Relaxed structures from a DFT study of an O vacancy near the interface of Hf0.5Zr0.5O2/SiO2 on Si(001)

They can include metastable forms and reference structures, such as a clean host or a free molecule. Learned potentials proposed many of the starting structures, and made any amorphous part.

A periodic cell (H4Hf17O129Si122Zr16, charge +2), relaxed in HSE06:
288
Lattice="10.8885 0 0 0 10.8885 0 1.0861 -0.355 38.0228" pbc="T T T"
O 2.831 2.64 0.155
O 8.283 8.045 0.195
Si 3.993 3.774 0.343
Si 3.927 9.152 0.348
Si 9.402 9.217 0.335
Si 1.573 1.64 0.441
Si 7.173 6.899 0.53
Si 7.472 1.744 0.605
Si 1.848 6.888 0.572
Si 9.144 3.505 0.659
Si 2.773 10.798 1.585
Si 5.63 2.699 1.692
Si 0.147 8.091 1.655
Si 5.542 8.094 1.715
Si 3.001 5.348 1.824
Si 8.265 5.314 1.838
Si 8.412 10.844 1.758
Si 0.074 2.673 1.872
Si 4.219 1.261 2.967
Si 6.942 9.487 3.043
Si 1.504 4.054 3.128
Si 9.711 6.711 3.071
Si 1.489 9.466 3.05
Si 9.741 1.221 3.22
Si 6.88 4.029 3.191
Si 4.313 6.729 3.178
Si 2.887 2.63 4.392
Si 2.877 8.119 4.421
Si 8.322 8.099 4.394
Si 5.576 10.838 4.401
Si 8.313 2.639 4.462
Si 0.17 5.411 4.484
Si 0.21 10.773 4.53
Si 5.612 5.391 4.575
Si 1.565 1.299 5.824
Si 6.938 1.292 5.79
Si 4.206 3.996 5.812
Si 9.688 4.021 5.809
Si 1.529 6.775 5.808
Si 7.011 6.769 5.846
Si 9.678 9.428 5.809
Si 4.244 9.477 5.795
Si 8.322 -0.062 7.127
Si 2.877 5.401 7.147
Si 2.916 -0.046 7.188
Si 5.602 2.663 7.15
Si 11.068 2.668 7.158
Si 8.359 5.39 7.192
Si 5.622 8.132 7.167
Si 11.051 8.098 7.175
Si 4.283 1.322 8.542
Si 9.68 1.302 8.49
Si 6.962 4.021 8.511
Si 1.528 4.059 8.511
Si 4.256 6.746 8.506
Si 1.53 9.467 8.512
Si 6.994 9.493 8.522
Si 9.713 6.752 8.558
Si 11.026 -0.072 9.838
Si 2.93 2.736 9.85
Si 5.668 -0.023 9.884
Si 8.319 2.657 9.862
Si 5.62 5.394 9.87
Si 11.075 5.396 9.902
Si 2.919 8.127 9.865
Si 8.341 8.131 9.891
Si 1.535 1.33 11.077
Si 9.657 4.039 11.202
Si 1.561 6.778 11.232
Si 6.96 6.771 11.225
Si 4.325 9.486 11.205
Si 7.003 1.314 11.299
Si 4.292 4.061 11.282
Si 9.681 9.494 11.277
Si 2.947 0.045 12.405
Si 11.041 2.614 12.432
Si 8.32 5.429 12.573
Si 2.953 5.482 12.611
Si 5.661 8.142 12.635
Si 11.093 8.143 12.585
Si 8.314 -0.075 12.704
Si 5.66 2.693 12.662
Si 1.514 4.006 13.698
Si 1.651 9.576 13.758
Si 4.263 1.275 13.927
Si 9.77 1.292 13.934
Si 9.713 6.788 13.927
Si 6.996 4.095 14.024
Si 4.24 6.887 14.057
Si 6.987 9.445 14.152
Si 2.617 2.496 15.056
Si 10.925 5.156 15.05
Si 0.554 0.171 15.17
Si 8.719 2.954 15.174
Si 3.273 8.748 15.22
Si 5.084 10.368 15.231
Si 5.852 5.747 15.314
Si 8.234 7.825 15.463
O 1.558 1.381 15.608
O 9.833 4.066 15.665
O 7.061 6.74 15.772
H 0.827 5.782 16.134
O 3.059 3.326 16.387
O 8.169 2.203 16.519
H 5.361 -0.091 16.632
O 11.212 10.249 16.582
O 5.127 5.394 16.732
O 2.505 8.651 16.701
O 8.909 8.096 16.952
Si 1.302 9.365 17.539
Si 2.604 3.391 17.931
Si 7.885 2.742 18.007
O 6.501 3.571 17.951
O 10.046 5.935 17.992
O 1.089 3.999 18.072
Si 5.322 4.655 18.136
Si 9.802 7.525 18.185
O 11.238 8.258 18.234
O 2.673 1.907 18.546
O 9.247 3.497 18.505
O 3.838 4.202 18.635
Si 10.524 4.516 18.617
O 1.977 10.261 18.713
O 7.511 1.523 18.974
O 5.928 5.594 19.32
Si 2.073 0.778 19.502
O 9.049 7.768 19.642
O 0.574 1.291 19.893
O 6.69 10.125 19.995
O 10.746 4.767 20.201
Si 7.559 0.592 20.264
O 9.141 0.283 20.511
Si 6.386 5.237 20.825
O 2.938 0.647 20.864
Si 10.418 1.067 21.069
O 7.844 4.629 21.14
Si 9.241 8.034 21.226
Hf 6.032 8.835 21.294
O 5.315 4.197 21.495
O 6.36 6.707 21.535
O 7.085 1.285 21.64
O 10.398 9.005 21.625
O 3.302 5.818 21.741
Zr 9.759 4.523 21.802
O 10.066 2.455 21.914
O 4.191 8.3 21.989
O 7.882 8.592 22.034
O 9.385 6.641 22.11
O 2.865 3.223 22.213
Si 3.928 4.418 22.249
O 1.596 7.75 22.207
O 11.097 0.345 22.363
Si 3.057 7.241 22.439
O 5.49 10.294 22.596
Hf 3.137 1.113 22.755
Zr 0.733 9.294 23.142
O 11.311 4.849 23.185
Zr 7.611 6.67 23.334
O 2.633 10.042 23.317
Hf 6.606 0.926 23.513
O 4.9 1.974 23.575
O 1.625 1.895 23.782
Hf 10.472 1.626 23.948
O 3.887 4.627 23.917
O 6.492 5.06 23.898
O 8.44 2.043 24.039
O 8.884 4.933 23.987
O 3.373 7.248 24.114
O 5.914 7.649 24.114
Zr 4.492 9.248 24.138
Hf 1.874 3.901 24.213
Zr 10.463 6.095 24.749
O 11.501 7.907 24.718
O 10.67 -0.165 24.792
O 8.752 7.503 24.809
O 6.272 10.235 24.914
Hf 5.07 5.983 25.049
O 3.738 0.409 25.132
Zr 7.558 3.682 25.07
O 11.026 3.139 25.311
O 6.595 1.758 25.549
O 1.412 5.555 25.498
Zr 4.555 2.282 25.718
O 2.728 3.099 25.975
O 5.625 4.089 26.033
Hf 2.176 7.4 26.05
O 3.731 8.842 26.068
O 6.733 6.354 26.395
O 3.787 6.109 26.595
O 8.684 9.83 26.564
Zr 6.916 -0.128 26.733
O 9.825 6.08 26.652
Hf 8.359 7.643 26.793
Hf 10.589 10.531 26.821
O 1.493 0.874 26.947
O 1.3 9.204 26.926
Zr 3.066 10.565 26.922
O 8.021 3.818 26.985
O 9.977 1.55 27.14
Hf 0.96 2.815 27.188
O 4.726 1.022 27.401
O 6.568 8.913 27.554
Zr 6.535 5.002 27.945
O 1.925 6.966 28.118
O 10 7.987 28.112
O 7.29 1.223 28.235
O 10.42 3.995 28.284
O 2.25 3.896 28.433
Hf 8.906 2.583 28.456
O 4.921 3.796 28.595
Zr 3.394 5.59 28.561
O 8.061 6.241 28.611
Hf 9.991 5.944 28.805
O 5.243 6.518 28.906
O 2.775 9.809 28.924
Zr 0.847 8.585 29.045
O 10.649 10.4 28.953
Zr 5.633 1.991 29.239
Hf 5.856 8.442 29.333
O 0.969 1.938 29.509
O 7.32 3.523 29.491
O 5.408 10.51 29.721
O 3.756 1.586 29.957
O 11.095 7.008 30.222
Hf 2.396 3.063 30.274
O 9.288 1.931 30.351
O 7.417 8.317 30.409
O 2.917 5.269 30.521
Hf 3.588 10.492 30.523
Zr 10.904 0.545 30.659
O 4.362 8.458 30.806
O 9.575 4.716 30.875
O 0.976 9.399 30.99
O 5.875 2.546 31.34
Zr 7.948 3.289 31.481
O 2.052 0.83 31.71
O 1.118 3.753 31.763
Si 7.755 8.475 31.97
O 3.566 3.48 32.147
Si 10.626 4.545 32.072
O 7.025 4.965 32.176
Hf 11.186 7.922 32.225
O 9.201 7.913 32.277
O 9.891 0.109 32.36
O 7.464 9.994 32.406
Zr 2.563 5.265 32.539
O 2.48 7.309 32.529
Si 4.876 2.675 32.621
O 7.852 1.754 32.709
O 11.305 5.868 32.718
O 6.519 7.622 32.747
Hf 4.265 8.059 32.665
O 3.41 9.868 32.832
Si 8.425 0.286 33.012
O 4.308 1.206 33.022
Si 2.844 0.498 33.102
O 9.837 3.628 33.187
Si 6.403 5.982 33.218
O 4.739 6.085 33.21
O 5.433 3.387 33.98
O 11.225 8.68 34.084
O 1.965 0.749 34.397
O 8.272 0.103 34.628
O 2.397 5.175 34.622
O 7.229 5.894 34.599
Si 10.011 3.434 34.84
O 11.545 2.884 35.192
O 8.799 2.532 35.346
O 9.227 7.48 35.348
O 3.48 2.535 35.428
O 9.7 4.934 35.384
Si 5.109 2.809 35.495
Si 10.681 8.191 35.501
O 6.21 1.598 35.595
Si 1.975 1.902 35.553
Si 8.505 6.052 35.6
Si 7.818 1.263 35.66
Si 1.872 5.838 35.911
O 11.719 6.977 35.95
O 5.392 3.79 36.759
O 10.78 9.22 36.752
O 1.868 1.193 36.991
O 8.153 0.787 37.145
O 7.875 5.929 37.072
H 5.614 9.328 37.114
H 10.678 3.563 37.33
O 2.474 5.506 37.312
O 3.921 7.633 37.863

A periodic cell (H4Hf17O129Si122Zr16, charge +2), relaxed in HSE06:
288
Lattice="10.8885 0 0 0 10.8885 0 1.0861 -0.355 38.0228" pbc="T T T"
Si 1.985 7.795 -0.001
O 2.847 2.63 0.075
O 8.195 8.12 0.167
Si 4.025 3.747 0.301
O 2.257 6.226 0.349
Si 1.558 1.687 0.416
Si 3.834 9.241 0.379
Si 9.297 9.323 0.368
Si 7.12 6.941 0.541
Si 7.444 1.801 0.586
Si 9.111 3.566 0.594
Si 0.188 8.312 1.518
Si 2.763 0.02 1.623
Si 2.96 5.384 1.593
Si 5.638 2.749 1.691
Si 5.477 8.159 1.687
Si 8.341 0.047 1.776
Si 10.93 2.741 1.819
Si 8.279 5.383 1.81
Si 9.779 6.815 2.943
Si 4.212 1.355 2.976
Si 1.487 4.156 3.021
Si 6.889 9.544 3.023
Si 1.443 9.592 3.049
Si 4.199 6.774 3.066
Si 9.713 1.309 3.196
Si 6.873 4.117 3.164
Si 2.864 2.744 4.343
Si 8.338 8.165 4.31
Si 5.549 0.016 4.394
Si 8.286 2.721 4.441
Si 0.164 5.495 4.41
Si 2.824 8.188 4.367
Si 0.172 -0.011 4.528
Si 5.544 5.475 4.494
Si 1.545 1.405 5.788
Si 6.919 1.362 5.769
Si 4.183 4.08 5.78
Si 9.674 4.112 5.757
Si 1.502 6.844 5.77
Si 6.983 6.843 5.757
Si 4.203 9.534 5.755
Si 9.647 9.499 5.774
Si 2.884 0.029 7.145
Si 8.297 0.004 7.103
Si 5.575 2.734 7.118
Si 11.043 2.759 7.124
Si 2.853 5.478 7.117
Si 8.321 5.465 7.132
Si 5.605 8.2 7.113
Si 11.022 8.165 7.138
Si 4.256 1.385 8.508
Si 9.661 1.375 8.454
Si 1.507 4.134 8.484
Si 6.941 4.091 8.473
Si 4.243 6.816 8.469
Si 9.677 6.819 8.516
Si 1.503 9.537 8.476
Si 6.965 9.556 8.489
Si 11.001 -0.006 9.807
Si 8.296 2.723 9.83
Si 2.904 2.799 9.819
Si 5.598 5.457 9.839
Si 2.9 8.195 9.829
Si 5.64 0.037 9.855
Si 11.044 5.465 9.868
Si 8.313 8.193 9.86
Si 1.512 1.391 11.05
Si 9.637 4.1 11.176
Si 1.538 6.841 11.2
Si 6.939 6.828 11.202
Si 4.305 9.542 11.182
Si 9.656 9.555 11.247
Si 6.981 1.374 11.268
Si 4.27 4.12 11.252
Si 2.923 0.103 12.377
Si 11.018 2.671 12.41
Si 5.636 2.749 12.634
Si 2.927 5.537 12.583
Si 8.299 5.484 12.553
Si 5.641 8.192 12.619
Si 11.067 8.2 12.558
Si 8.289 -0.019 12.679
Si 1.493 4.058 13.681
Si 1.632 9.627 13.728
Si 4.241 1.327 13.901
Si 9.75 1.342 13.912
Si 9.694 6.84 13.911
Si 6.98 4.14 14.002
Si 4.224 6.924 14.042
Si 6.97 9.496 14.137
Si 2.596 2.542 15.037
Si 10.901 5.203 15.035
Si 0.536 0.215 15.146
Si 8.697 2.996 15.162
Si 3.254 8.79 15.187
Si 5.06 10.417 15.205
Si 5.839 5.78 15.305
Si 8.216 7.87 15.459
O 1.536 1.428 15.59
O 9.807 4.114 15.653
O 7.036 6.791 15.755
H 0.795 5.826 16.126
O 3.044 3.362 16.374
O 8.151 2.24 16.508
H 5.327 -0.041 16.608
O 11.192 10.286 16.557
O 5.154 5.396 16.737
O 2.479 8.678 16.665
O 8.883 8.112 16.963
Si 1.281 9.393 17.506
Si 2.593 3.419 17.919
Si 7.883 2.741 18.012
O 6.481 3.544 17.996
O 10.036 5.958 18.012
O 1.078 4.027 18.066
Si 5.323 4.656 18.143
Si 9.789 7.548 18.189
O 11.221 8.291 18.215
O 2.656 1.934 18.533
O 9.239 3.513 18.5
O 3.828 4.224 18.629
Si 10.514 4.532 18.619
O 1.969 10.282 18.68
O 7.557 1.503 18.978
O 5.934 5.588 19.336
Si 2.068 0.791 19.477
O 9.062 7.787 19.665
O 0.572 1.288 19.898
O 6.703 10.113 20.018
O 10.742 4.757 20.208
Si 7.573 0.582 20.279
O 9.15 0.261 20.555
O 2.948 0.643 20.831
Si 6.401 5.216 20.834
Si 10.435 1.049 21.088
O 7.857 4.601 21.147
Si 9.251 8.019 21.255
Hf 6.049 8.808 21.307
O 5.331 4.175 21.506
O 6.378 6.68 21.56
O 7.084 1.279 21.652
O 10.406 8.979 21.685
Zr 9.771 4.502 21.815
O 3.32 5.801 21.766
O 10.087 2.433 21.94
O 4.215 8.274 22.032
O 9.388 6.615 22.124
O 7.89 8.571 22.062
O 2.881 3.206 22.216
O 1.619 7.731 22.244
Si 3.947 4.4 22.262
O 11.14 0.327 22.37
Si 3.079 7.217 22.477
O 5.527 10.251 22.625
Hf 3.141 1.093 22.72
O 11.331 4.826 23.202
Zr 0.761 9.276 23.179
O 2.668 10.037 23.331
Zr 7.619 6.637 23.362
Hf 6.626 0.89 23.527
O 4.893 1.907 23.593
O 1.655 1.868 23.791
O 3.909 4.597 23.931
O 6.508 5.024 23.929
Hf 10.499 1.598 23.966
O 8.904 4.902 24.008
O 8.466 2 24.06
Hf 1.897 3.871 24.227
O 3.39 7.218 24.153
O 5.929 7.608 24.159
Zr 4.512 9.222 24.177
O 10.713 -0.195 24.813
Zr 10.489 6.069 24.762
O 8.776 7.466 24.833
O 11.53 7.883 24.76
O 6.306 10.192 24.943
Zr 7.579 3.641 25.093
Hf 5.084 5.942 25.088
O 3.778 0.335 25.209
O 11.055 3.098 25.325
O 1.433 5.518 25.519
O 6.611 1.72 25.555
Zr 4.571 2.221 25.736
O 2.753 3.06 25.982
O 5.645 4.044 26.062
Hf 2.197 7.35 26.104
O 3.756 8.789 26.118
O 6.76 6.311 26.424
O 3.805 6.064 26.645
O 8.732 9.781 26.586
O 9.857 6.044 26.673
Zr 6.957 -0.187 26.761
Hf 8.393 7.593 26.818
Hf 10.634 10.494 26.844
O 1.54 0.823 26.979
O 8.05 3.769 27.006
O 1.334 9.155 26.992
Zr 3.109 10.507 26.991
O 10.018 1.504 27.161
Hf 0.999 2.767 27.201
O 4.763 0.989 27.442
O 6.642 8.854 27.611
Zr 6.557 4.95 27.963
O 7.336 1.181 28.235
O 1.921 6.903 28.18
O 10.028 7.927 28.173
O 10.458 3.947 28.281
O 2.289 3.83 28.448
Hf 8.947 2.535 28.484
O 4.947 3.761 28.625
Zr 3.415 5.535 28.629
O 8.093 6.182 28.63
Hf 10.017 5.88 28.823
O 5.278 6.473 28.956
O 2.79 9.762 29.015
O 10.683 10.354 28.984
Zr 0.861 8.549 29.097
Zr 5.67 1.953 29.239
Hf 5.962 8.362 29.403
O 0.979 1.881 29.537
O 7.349 3.464 29.505
O 5.486 10.445 29.722
O 3.802 1.531 29.98
Hf 2.419 2.996 30.299
O 11.085 6.954 30.308
O 9.303 1.855 30.38
O 7.52 8.18 30.499
O 2.894 5.177 30.559
Hf 3.689 10.446 30.567
Zr 10.925 0.488 30.707
O 9.614 4.621 30.831
O 4.465 8.429 30.866
O 0.913 9.313 31.067
O 5.891 2.506 31.337
Zr 7.964 3.212 31.509
O 2.08 0.735 31.713
O 1.133 3.598 31.809
Si 10.641 4.404 32.041
Si 7.798 8.39 32.068
O 3.567 3.391 32.184
O 7.076 4.914 32.192
Hf 11.227 7.741 32.206
O 9.909 0.065 32.431
O 2.483 7.232 32.435
O 7.476 9.92 32.427
O 9.271 7.918 32.47
Si 4.895 2.593 32.617
Zr 2.573 5.159 32.647
O 7.822 1.666 32.716
O 11.305 5.726 32.684
Hf 4.258 7.974 32.703
O 6.538 7.538 32.812
O 3.395 9.78 32.885
Si 8.423 0.217 33.047
O 4.341 1.105 32.986
Si 2.86 0.426 33.116
O 9.788 3.529 33.139
O 4.717 5.98 33.148
Si 6.374 5.886 33.224
O 5.458 3.324 33.957
O 1.977 0.72 34.395
O 11.633 7.862 34.542
O 2.278 5.536 34.622
O 8.234 0.016 34.655
O 7.062 5.781 34.668
Si 9.964 3.372 34.811
O 11.511 2.85 35.118
O 8.781 2.434 35.319
O 9.534 4.852 35.299
O 9.056 7.405 35.34
O 3.455 2.565 35.36
Si 1.954 1.914 35.521
Si 5.099 2.769 35.475
Si 1.713 6.736 35.492
O 6.165 1.524 35.57
Si 8.366 5.943 35.617
Si 7.774 1.196 35.665
Si 10.511 7.858 35.85
O 2.854 7.499 36.348
O 11.331 6.578 36.506
O 5.436 3.752 36.716
O 10.669 9.195 36.739
O 1.853 1.22 36.965
O 7.818 5.886 37.12
H 5.44 9.364 37.085
O 8.091 0.772 37.166
H 10.635 3.616 37.262

A periodic cell (H4Hf17O129Si122Zr16, charge +1, net moment 1 μB), relaxed in HSE06:
288
Lattice="10.8885 0 0 0 10.8885 0 1.0861 -0.355 38.0228" pbc="T T T"
O 2.847 2.68 0.158
O 8.302 8.077 0.214
Si 4.014 3.811 0.321
Si 9.444 9.23 0.304
Si 1.584 1.687 0.437
Si 4.036 9.289 0.41
Si 7.189 6.936 0.529
Si 1.946 6.976 0.463
Si 7.493 1.768 0.596
Si 9.161 3.539 0.638
Si 2.804 -0.011 1.617
Si 0.211 8.115 1.601
Si 5.655 2.74 1.681
Si 8.458 10.871 1.736
Si 8.292 5.348 1.826
Si 3.019 5.409 1.773
Si 5.598 8.148 1.75
Si 0.089 2.722 1.867
Si 4.25 1.325 2.984
Si 9.758 6.753 3.036
Si 1.512 9.499 3.033
Si 1.538 4.11 3.101
Si 7.001 9.534 3.055
Si 9.766 1.258 3.208
Si 6.907 4.067 3.181
Si 4.332 6.764 3.161
Si 5.61 -0.009 4.398
Si 2.912 2.69 4.39
Si 8.374 8.133 4.386
Si 2.899 8.155 4.409
Si 8.336 2.673 4.453
Si 0.198 5.452 4.466
Si 0.237 10.807 4.517
Si 5.634 5.43 4.562
Si 1.59 1.339 5.81
Si 6.965 1.33 5.791
Si 4.233 4.041 5.814
Si 9.716 4.057 5.794
Si 1.553 6.812 5.8
Si 7.042 6.805 5.828
Si 4.27 9.511 5.782
Si 9.712 9.465 5.808
Si 8.347 -0.03 7.124
Si 5.624 2.699 7.148
Si 11.09 2.7 7.148
Si 2.898 5.439 7.145
Si 2.939 -0.012 7.175
Si 8.382 5.421 7.18
Si 11.078 8.13 7.173
Si 5.648 8.163 7.154
Si 9.703 1.334 8.486
Si 4.303 1.353 8.536
Si 1.549 4.089 8.504
Si 6.985 4.054 8.507
Si 4.28 6.781 8.502
Si 1.556 9.501 8.508
Si 7.015 9.522 8.516
Si 9.733 6.781 8.551
Si 11.046 -0.044 9.835
Si 2.946 2.763 9.845
Si 5.685 0.003 9.879
Si 8.338 2.684 9.859
Si 5.639 5.422 9.867
Si 11.091 5.422 9.896
Si 2.941 8.157 9.864
Si 8.359 8.156 9.886
Si 1.552 1.358 11.077
Si 9.675 4.064 11.201
Si 1.578 6.803 11.227
Si 6.978 6.796 11.225
Si 4.344 9.514 11.205
Si 7.019 1.339 11.295
Si 4.309 4.086 11.279
Si 9.698 9.518 11.273
Si 2.961 0.069 12.405
Si 11.054 2.637 12.434
Si 8.333 5.449 12.575
Si 2.964 5.503 12.609
Si 5.675 8.164 12.635
Si 11.105 8.161 12.583
Si 8.326 -0.055 12.701
Si 5.672 2.715 12.661
Si 1.526 4.027 13.704
Si 1.664 9.595 13.753
Si 4.274 1.297 13.93
Si 9.78 1.311 13.933
Si 9.725 6.806 13.93
Si 7.008 4.113 14.026
Si 4.252 6.906 14.056
Si 6.999 9.465 14.154
Si 2.623 2.51 15.061
Si 10.933 5.171 15.058
Si 0.561 0.182 15.166
Si 8.725 2.966 15.181
Si 3.281 8.765 15.22
Si 5.094 10.387 15.232
Si 5.858 5.76 15.317
Si 8.241 7.84 15.465
O 1.565 1.391 15.605
O 9.839 4.079 15.668
O 7.066 6.757 15.772
H 0.83 5.795 16.145
O 3.053 3.33 16.4
O 8.173 2.208 16.522
H 5.369 -0.074 16.634
O 11.215 10.257 16.576
O 5.13 5.404 16.732
O 2.506 8.662 16.697
O 8.913 8.104 16.955
Si 1.302 9.372 17.538
Si 2.595 3.395 17.945
O 6.49 3.567 17.939
Si 7.876 2.74 18.014
O 10.045 5.94 18
O 1.079 4.004 18.081
Si 5.319 4.658 18.137
Si 9.801 7.529 18.193
O 11.238 8.264 18.23
O 9.236 3.502 18.505
O 2.663 1.915 18.566
O 3.832 4.211 18.636
Si 10.514 4.519 18.632
O 1.978 10.269 18.709
O 7.495 1.525 18.982
O 5.929 5.589 19.32
Si 2.066 0.777 19.518
O 9.041 7.772 19.641
O 11.452 1.276 19.905
O 6.669 10.119 19.999
O 10.732 4.763 20.213
Si 7.542 0.584 20.272
O 9.127 0.274 20.5
Si 6.377 5.23 20.83
O 2.933 0.634 20.874
Si 10.4 1.053 21.078
O 7.83 4.607 21.132
Si 9.223 8.026 21.232
Hf 6.014 8.831 21.309
O 5.297 4.193 21.489
O 6.356 6.702 21.534
O 10.387 8.988 21.626
O 7.074 1.266 21.653
O 3.281 5.805 21.732
Zr 9.741 4.507 21.82
O 10.048 2.441 21.916
O 4.172 8.283 21.973
O 7.869 8.593 22.039
O 9.357 6.628 22.104
O 2.858 3.202 22.212
Si 3.91 4.408 22.247
O 1.578 7.734 22.206
O 11.065 0.323 22.37
Si 3.041 7.227 22.436
O 5.459 10.289 22.605
Hf 3.134 1.092 22.773
O 11.296 4.83 23.188
Zr 0.714 9.274 23.155
Zr 7.596 6.663 23.349
O 2.612 10.021 23.317
Hf 6.593 0.906 23.535
O 4.889 1.961 23.593
O 1.606 1.871 23.772
O 3.865 4.623 23.909
O 6.479 5.05 23.889
Hf 10.453 1.601 23.964
O 8.424 2.025 24.04
O 8.869 4.917 23.983
O 3.359 7.237 24.108
O 5.897 7.64 24.111
Hf 1.86 3.876 24.218
Zr 4.468 9.235 24.153
O 11.486 7.882 24.722
O 10.651 -0.193 24.797
Zr 10.446 6.072 24.764
O 8.738 7.486 24.818
O 6.259 10.212 24.92
Hf 5.052 5.965 25.048
O 3.725 0.376 25.134
Zr 7.535 3.664 25.074
O 11.012 3.112 25.311
O 1.397 5.528 25.5
O 6.585 1.733 25.559
Zr 4.544 2.25 25.743
O 2.715 3.063 25.962
O 5.605 4.066 26.012
Hf 2.165 7.368 26.062
O 3.718 8.816 26.075
O 6.718 6.323 26.389
O 3.773 6.085 26.585
O 8.657 9.803 26.573
O 9.803 6.047 26.654
Zr 6.883 -0.166 26.759
Hf 8.335 7.619 26.811
Hf 10.565 10.496 26.836
O 1.478 0.836 26.941
O 1.288 9.173 26.934
Zr 3.047 10.528 26.944
O 8.001 3.792 26.984
O 9.957 1.517 27.14
Hf 0.941 2.775 27.2
O 4.718 0.97 27.403
O 6.543 8.878 27.576
Zr 6.516 4.974 27.948
O 1.913 6.932 28.117
O 9.981 7.96 28.105
O 7.278 1.193 28.24
O 10.403 3.966 28.277
O 2.244 3.838 28.408
Hf 8.89 2.554 28.467
O 4.914 3.743 28.561
Zr 3.37 5.54 28.572
O 8.038 6.219 28.608
Hf 9.969 5.91 28.813
O 5.221 6.479 28.91
O 2.775 9.766 28.942
O 10.632 10.37 28.949
Zr 0.83 8.552 29.053
Zr 5.618 1.953 29.254
Hf 5.819 8.405 29.367
O 0.94 1.906 29.484
O 7.304 3.499 29.492
O 5.396 10.49 29.725
O 3.738 1.553 29.958
O 11.075 6.972 30.204
Hf 2.371 3.03 30.277
O 9.268 1.902 30.353
O 7.391 8.282 30.418
O 2.905 5.18 30.483
Hf 3.584 10.454 30.555
Zr 10.89 0.516 30.665
O 9.55 4.688 30.846
O 4.379 8.459 30.88
O 0.938 9.373 30.984
O 5.852 2.528 31.335
Zr 7.927 3.268 31.495
O 2.017 0.814 31.706
O 1.075 3.714 31.748
Si 7.727 8.447 31.982
O 3.528 3.424 32.145
Si 10.591 4.52 32.055
O 7.035 4.951 32.19
Hf 11.16 7.891 32.233
O 9.175 7.881 32.268
O 9.875 0.099 32.364
O 7.454 9.974 32.402
O 2.438 7.251 32.454
Si 4.846 2.633 32.613
Zr 2.517 5.202 32.582
O 7.823 1.725 32.707
O 11.257 5.841 32.698
O 6.497 7.608 32.767
Hf 4.189 8.004 32.751
O 3.328 9.837 32.837
Si 8.408 0.263 33.017
O 4.287 1.152 32.992
Si 2.803 0.475 33.104
O 9.794 3.612 33.17
O 4.728 6.035 33.173
Si 6.387 5.968 33.221
O 5.423 3.345 33.96
O 11.204 8.668 34.06
O 1.948 0.758 34.405
O 8.25 0.08 34.633
O 2.392 5.149 34.553
O 7.184 5.895 34.619
Si 9.99 3.437 34.833
O 11.509 2.861 35.171
O 8.789 2.509 35.334
O 9.215 7.48 35.345
O 3.479 2.526 35.422
O 9.623 4.913 35.372
Si 1.956 1.929 35.548
Si 5.103 2.796 35.485
Si 10.711 8.127 35.49
O 6.198 1.579 35.6
Si 8.481 6.061 35.599
Si 7.808 1.251 35.659
Si 2.289 6.297 35.672
O 11.704 6.902 35.884
O 5.416 3.789 36.735
O 10.807 9.197 36.724
O 1.868 1.23 36.999
O 2.71 5.743 37.128
O 7.861 5.969 37.086
O 8.149 0.794 37.153
H 5.755 9.495 37.207
H 10.704 3.597 37.318
O 4.043 7.791 37.928
